Relaxed surfaces of Ca2ZnCuAl2Sb2O12 (P42/n)

Miller indices refer to the conventional cell with roughly a = 7.4 Å, c = 7.5 Å. A slab's termination, or an adsorbate's site, needn't be the most stable one. Unless it was free, the lattice is the bulk crystal's, which may come from another functional.

A (001) slab (8 Al, 8 Ca, 4 Cu, 48 O, 8 Sb and 4 Zn atoms, net moment 2 μB), relaxed in r2SCAN with the first 33 atoms held:
80
Lattice="7.3957 0 0 0 7.3957 0 0 0 30.3532" pbc="T T F"
Ca 1.849 5.547 11.706
O 1.882 0.327 12.81
O 1.816 3.371 12.81
O 4.129 1.809 13.109
O 6.965 1.889 13.109
Sb 0 0 13.389
Al 3.698 0 13.389
Al 0 3.698 13.389
Sb 3.698 3.698 13.389
O 0.431 5.506 13.67
O 3.267 5.587 13.67
O 5.58 4.025 13.969
O 5.514 7.069 13.969
Ca 5.547 1.849 15.073
O 0.447 0.441 15.302
O 3.257 0.447 15.259
Cu 1.849 1.849 15.28
O 0.441 3.251 15.259
O 3.251 3.257 15.302
Zn 5.547 5.547 15.28
Ca 1.849 5.547 15.488
O 4.025 5.514 16.591
O 7.069 5.58 16.591
O 5.587 0.431 16.89
O 5.506 3.267 16.89
Al 0 0 17.171
Sb 3.698 0 17.171
Sb 0 3.698 17.171
Al 3.698 3.698 17.171
O 1.889 4.129 17.452
O 1.809 6.965 17.452
O 0.327 1.816 17.751
O 3.371 1.882 17.751
Ca 5.726 1.813 7.528
O 3.181 0.535 7.684
O 0.461 0.578 7.743
Cu 1.832 1.86 7.729
O 0.473 3.177 7.698
O 3.152 3.176 7.735
Ca 1.867 5.464 7.84
O 3.856 5.5 8.99
O 7.243 5.582 8.987
O 5.504 3.258 9.246
O 5.59 0.41 9.254
Al 3.666 3.672 9.443
Al 0.04 7.389 9.455
Sb 3.69 7.367 9.514
Sb 7.388 3.733 9.554
O 1.882 4.06 9.972
O 1.808 7.033 9.968
O 0.258 1.845 10.249
O 3.435 1.856 10.238
Ca 5.542 1.831 11.24
Zn 1.852 1.847 11.423
O 4.219 4.197 11.486
O 6.871 4.21 11.521
Cu 5.538 5.551 11.5
O 4.21 6.891 11.512
O 6.868 6.898 11.485
Ca 5.515 1.79 18.911
O 4.159 6.954 19.042
Zn 1.863 1.738 19.07
O 4.258 4.094 19.094
O 6.984 4.204 19.059
Cu 5.569 5.592 19.123
O 6.929 6.986 19.241
Ca 1.619 5.655 19.318
O 1.751 3.357 20.339
O 1.848 0.313 20.387
O 3.918 1.804 20.597
Al 0.049 3.601 20.728
O 6.799 2.017 20.781
Al 3.617 7.362 20.776
Sb 3.575 3.678 20.919
O 3.084 5.573 21.099
Sb 7.274 0.164 21.329
O 7.188 5.019 21.636
O 5.185 7.11 21.657
Zn 5.441 5.373 22.346
O 4.557 3.738 22.533

A (001) slab (8 Al, 8 Ca, 4 Cu, 48 O, 8 Sb and 4 Zn atoms, net moment 4 μB), relaxed in r2SCAN:
80
Lattice="7.3957 0 0 0 7.3957 0 0 0 30.1459" pbc="T T F"
Sb 3.312 3.672 7.411
O 5.257 3.594 7.606
O 0.739 4.668 7.587
Zn 6.349 5.16 7.686
O 3.191 5.576 7.752
O 5.695 6.883 8.07
Al 4.22 6.479 8.812
Ca 5.945 1.741 8.977
O 3.249 0.53 9.391
O 0.435 3.099 9.444
O 3.09 3.191 9.361
Cu 1.786 1.842 9.475
Ca 1.543 5.787 9.484
O 0.505 0.564 9.552
O 3.908 5.693 10.452
O 7.082 5.667 10.762
O 5.466 3.341 10.897
O 5.541 0.537 10.988
Al 3.664 3.788 11.185
Al 7.356 0.091 11.341
Sb 7.348 3.803 11.287
Sb 3.669 0.127 11.373
O 1.876 4.239 11.514
O 1.807 7.09 11.648
O 3.328 2.002 11.878
O 0.26 1.928 11.957
Ca 5.517 2.008 12.965
O 4.124 4.253 13.105
Zn 1.802 1.95 13.194
O 6.913 4.228 13.215
Cu 5.537 5.635 13.186
O 4.138 7.032 13.221
O 6.92 7.047 13.188
Ca 1.769 5.621 13.376
O 1.845 0.425 14.512
O 1.778 3.476 14.482
O 4.084 1.909 14.771
O 6.918 1.986 14.82
Sb 3.664 3.805 15.043
Al 3.658 0.094 15.073
Sb 7.362 0.108 15.102
Al 7.355 3.792 15.073
O 3.22 5.684 15.326
O 0.386 5.607 15.375
O 5.543 4.123 15.634
O 5.476 7.174 15.664
Ca 5.467 1.924 16.77
O 3.215 0.53 16.931
O 0.44 3.334 16.925
O 0.426 0.555 17.041
Cu 1.839 1.937 16.96
O 3.222 3.349 16.958
Zn 5.5 5.648 16.952
Ca 1.819 5.705 17.181
O 3.958 5.626 18.189
O 7.026 5.7 18.268
O 5.505 3.392 18.498
O 5.573 0.541 18.632
Al 3.659 3.788 18.805
Sb 7.367 3.824 18.773
Sb 3.65 0.105 18.859
Al 7.362 0.09 18.961
O 1.844 4.235 19.158
O 1.768 7.039 19.249
O 3.384 1.969 19.384
O 0.21 1.996 19.694
O 4.203 4.262 20.593
Ca 5.241 2.089 20.662
Cu 5.484 5.54 20.67
O 4.133 6.797 20.702
O 6.947 4.228 20.755
O 6.788 6.889 20.785
Ca 2.248 5.438 21.169
Al 0.522 2.781 21.334
O 1.997 3.185 22.076
O 6.889 1.878 22.394
Zn 2.651 1.462 22.46
O 1.559 7.292 22.54
O 4.437 0.97 22.558
Sb 7.01 7.37 22.735

A (100) slab (8 Al, 8 Ca, 4 Cu, 48 O, 8 Sb and 4 Zn atoms, net moment 4 μB), relaxed in r2SCAN with the first 28 atoms held:
80
Lattice="7.3957 0 0 0 7.563 0 0 0 28.4495" pbc="T T F"
Sb 0 0 11.655
Al 3.698 0 11.655
Al 0 3.781 11.655
Sb 3.698 3.781 11.655
O 5.514 6.983 11.981
O 4.139 1.869 12.101
O 6.949 1.912 12.095
O 1.809 3.501 12.085
Ca 1.849 1.683 13.503
Cu 5.547 1.891 13.503
O 4.025 4.361 13.537
O 7.069 4.361 13.47
Ca 1.849 5.465 13.503
Zn 5.547 5.672 13.503
O 0.431 7.282 13.544
O 3.267 7.282 13.463
O 4.145 1.912 14.912
O 6.955 1.869 14.906
O 1.889 3.501 14.922
O 5.58 6.983 15.026
Al 0 0 15.352
Sb 3.698 0 15.352
Sb 0 3.781 15.352
Al 3.698 3.781 15.352
O 1.816 0.58 15.679
O 5.506 4.062 15.783
O 0.441 5.694 15.799
O 3.251 5.651 15.793
O 1.909 3.583 7.33
O 4.054 1.929 7.588
O 7.039 1.871 7.588
O 5.581 7.119 7.605
Sb 3.734 0.078 8.004
Sb 0.106 3.72 7.955
Al 3.595 3.697 8.007
Al 7.329 0.119 8.055
O 5.522 4.044 8.14
O 1.791 0.416 8.249
O 0.335 5.696 8.349
O 3.354 5.663 8.348
Ca 5.547 2.121 9.691
Cu 1.849 5.704 9.719
Ca 5.554 5.844 9.691
O 6.946 0.301 9.799
Zn 1.848 1.829 9.761
O 0.373 3.217 9.841
O 3.337 3.212 9.771
O 4.119 0.303 9.879
O 5.584 4.049 11.158
O 0.455 5.659 11.177
O 3.248 5.689 11.176
O 1.878 0.582 11.317
O 6.993 0.292 17.182
Zn 1.817 1.857 17.191
Ca 5.552 2.091 17.205
O 0.349 3.225 17.243
O 3.331 3.173 17.154
Cu 1.838 5.687 17.193
Ca 5.572 5.894 17.194
O 4.134 0.272 17.252
O 5.545 4.057 18.558
O 0.466 5.654 18.63
O 3.231 5.669 18.583
O 1.899 0.609 18.729
Sb 3.627 3.773 19.008
Sb 0.008 0.039 19.102
Al 0.035 3.817 19.053
Al 3.725 7.534 19.105
O 5.535 6.973 19.349
O 6.964 1.961 19.48
O 4.115 1.887 19.557
O 1.798 3.493 19.644
Cu 5.604 2.776 20.615
Zn 5.491 5.598 20.698
O 6.921 4.24 20.848
O 3.342 7.193 20.845
Ca 2.074 1.456 20.911
O 4.113 4.172 20.93
Ca 1.835 5.563 20.867
O 0.444 7.338 20.959

A (101) slab (8 Al, 8 Ca, 4 Cu, 48 O, 8 Sb and 4 Zn atoms, net moment 4 μB), relaxed in r2SCAN with the first 32 atoms held:
80
Lattice="7.3957 0 0 0 10.578 0 0 0 25.1277" pbc="T T F"
O 5.58 5.221 10.669
O 5.587 0.62 11.197
Ca 1.849 7.904 11.163
Al 0 0.118 11.308
Sb 3.698 0.118 11.308
Cu 1.849 2.763 11.308
Al 0 5.407 11.308
Sb 3.698 5.407 11.308
Cu 5.547 8.052 11.308
O 1.809 10.194 11.42
Ca 5.547 2.911 11.453
O 1.816 5.593 11.947
O 0.447 1.763 12.3
O 3.257 1.798 12.326
O 4.145 7.083 12.33
O 6.955 7.056 12.296
O 6.965 4.344 12.798
O 4.129 4.287 12.855
O 7.069 9.841 13.012
O 4.025 9.795 13.059
O 1.889 8.211 13.448
Ca 1.849 0.029 13.807
O 5.514 2.179 13.78
Zn 5.547 0.177 13.952
Sb 0 2.822 13.952
Al 3.698 2.822 13.952
Zn 1.849 5.466 13.952
Sb 0 8.111 13.952
Al 3.698 8.111 13.952
O 1.882 3.465 14.124
Ca 5.547 5.615 14.097
O 5.506 8.011 14.456
O 7.101 9.419 7.498
O 7.169 4.404 7.786
O 3.77 9.541 7.778
O 3.974 4.337 7.882
O 1.93 2.784 8.073
Ca 1.968 5.197 8.236
Zn 5.506 5.266 8.483
O 5.441 7.295 8.491
Zn 2.109 10.411 8.474
Ca 5.505 0.09 8.603
Sb 0.104 2.767 8.743
Sb 7.27 8.044 8.748
Al 3.669 2.851 8.802
Al 3.751 8.111 8.821
O 1.821 8.412 8.837
O 5.555 2.387 8.911
O 0.389 0.923 9.433
O 3.397 1.082 9.559
O 0.403 6.425 9.725
O 3.247 6.515 9.728
O 0.424 3.725 10.41
O 3.264 3.701 10.377
O 4.114 8.987 10.396
O 6.928 9.062 10.389
O 0.31 6.335 14.793
O 3.371 6.403 14.784
O 3.291 1.339 14.946
O 0.417 1.255 14.977
O 3.242 9.119 15.636
O 0.398 9.169 15.637
O 4.136 3.847 15.678
O 6.998 3.87 15.656
O 5.568 10.393 16.095
Al 0.003 0.329 16.442
Sb 3.644 0.295 16.499
Al 0.104 5.634 16.478
Sb 3.618 5.568 16.536
O 5.589 5.844 16.644
Cu 5.59 2.765 16.707
Cu 1.799 8.139 16.708
Ca 1.648 2.651 16.779
O 1.798 4.902 16.842
Ca 5.692 8.104 16.886
O 1.79 0.284 17.147
O 7.013 1.745 17.441
O 0.308 7.155 17.374
O 3.4 7.201 17.503
O 4.076 1.816 17.565

A (110) slab (8 Al, 8 Ca, 4 Cu, 48 O, 8 Sb and 4 Zn atoms, net moment 4 μB), relaxed in r2SCAN with the first 32 atoms held:
80
Lattice="7.563 0 0 0 10.4591 0 0 0 24.9956" pbc="T T F"
Cu 1.891 0 11.156
Zn 5.672 0 11.156
O 1.912 1.987 11.16
Sb 0 2.615 11.156
Al 3.781 2.615 11.156
O 5.651 3.242 11.152
Zn 1.891 5.23 11.156
Cu 5.672 5.23 11.156
O 5.651 7.217 11.16
Sb 0 7.844 11.156
Al 3.781 7.844 11.156
O 1.912 8.472 11.152
O 3.202 4.13 12.209
O 4.361 9.359 12.209
O 6.983 1.053 12.256
O 0.58 6.282 12.256
O 4.062 1.64 12.74
O 3.501 6.87 12.74
O 0.281 3.646 12.797
O 7.282 8.876 12.797
O 5.694 5.225 13.143
O 1.869 10.455 13.143
Al 0 0 13.771
Sb 3.781 0 13.771
Ca 2.098 2.615 13.771
Ca 5.879 2.615 13.771
Al 0 5.23 13.771
Sb 3.781 5.23 13.771
Ca 1.683 7.844 13.771
Ca 5.465 7.844 13.771
O 5.694 0.004 14.399
O 1.869 5.234 14.399
O 3.438 1.518 7.424
O 4.125 6.747 7.424
O 7.258 3.845 7.57
O 0.305 9.075 7.57
O 5.677 0.031 8.037
O 1.886 5.26 8.037
Ca 1.629 2.795 8.181
Ca 5.934 8.025 8.181
Ca 5.592 2.599 8.256
Ca 1.971 7.829 8.256
Sb 3.813 0.147 8.665
Al 0.036 5.118 8.714
Sb 3.75 5.376 8.665
Al 7.527 10.348 8.714
O 1.877 0.024 9.186
O 5.686 5.254 9.186
O 7.351 1.618 9.408
O 3.562 3.565 9.391
O 0.212 6.847 9.408
O 4.001 8.794 9.391
O 0.62 4.169 10.141
O 6.943 9.398 10.141
O 4.393 1.152 10.199
O 3.17 6.382 10.199
O 0.256 1.533 14.704
O 4.056 3.553 14.688
O 7.307 6.762 14.704
O 3.506 8.783 14.688
O 3.212 1.129 15.381
O 4.351 6.359 15.381
O 6.902 4.045 15.51
O 0.661 9.275 15.51
Al 3.832 2.756 16.288
Al 3.731 7.985 16.288
Sb 7.55 2.389 16.401
O 1.866 3.188 16.377
Sb 0.013 7.618 16.401
O 5.697 8.417 16.377
O 5.527 1.884 16.548
Cu 2.261 5.072 16.473
O 2.036 7.114 16.548
Cu 5.302 10.301 16.473
Zn 5.544 5.212 16.696
Zn 2.019 10.441 16.696
O 3.993 4.248 17.267
O 3.57 9.477 17.267
O 0.565 0.987 17.522
O 6.998 6.216 17.522
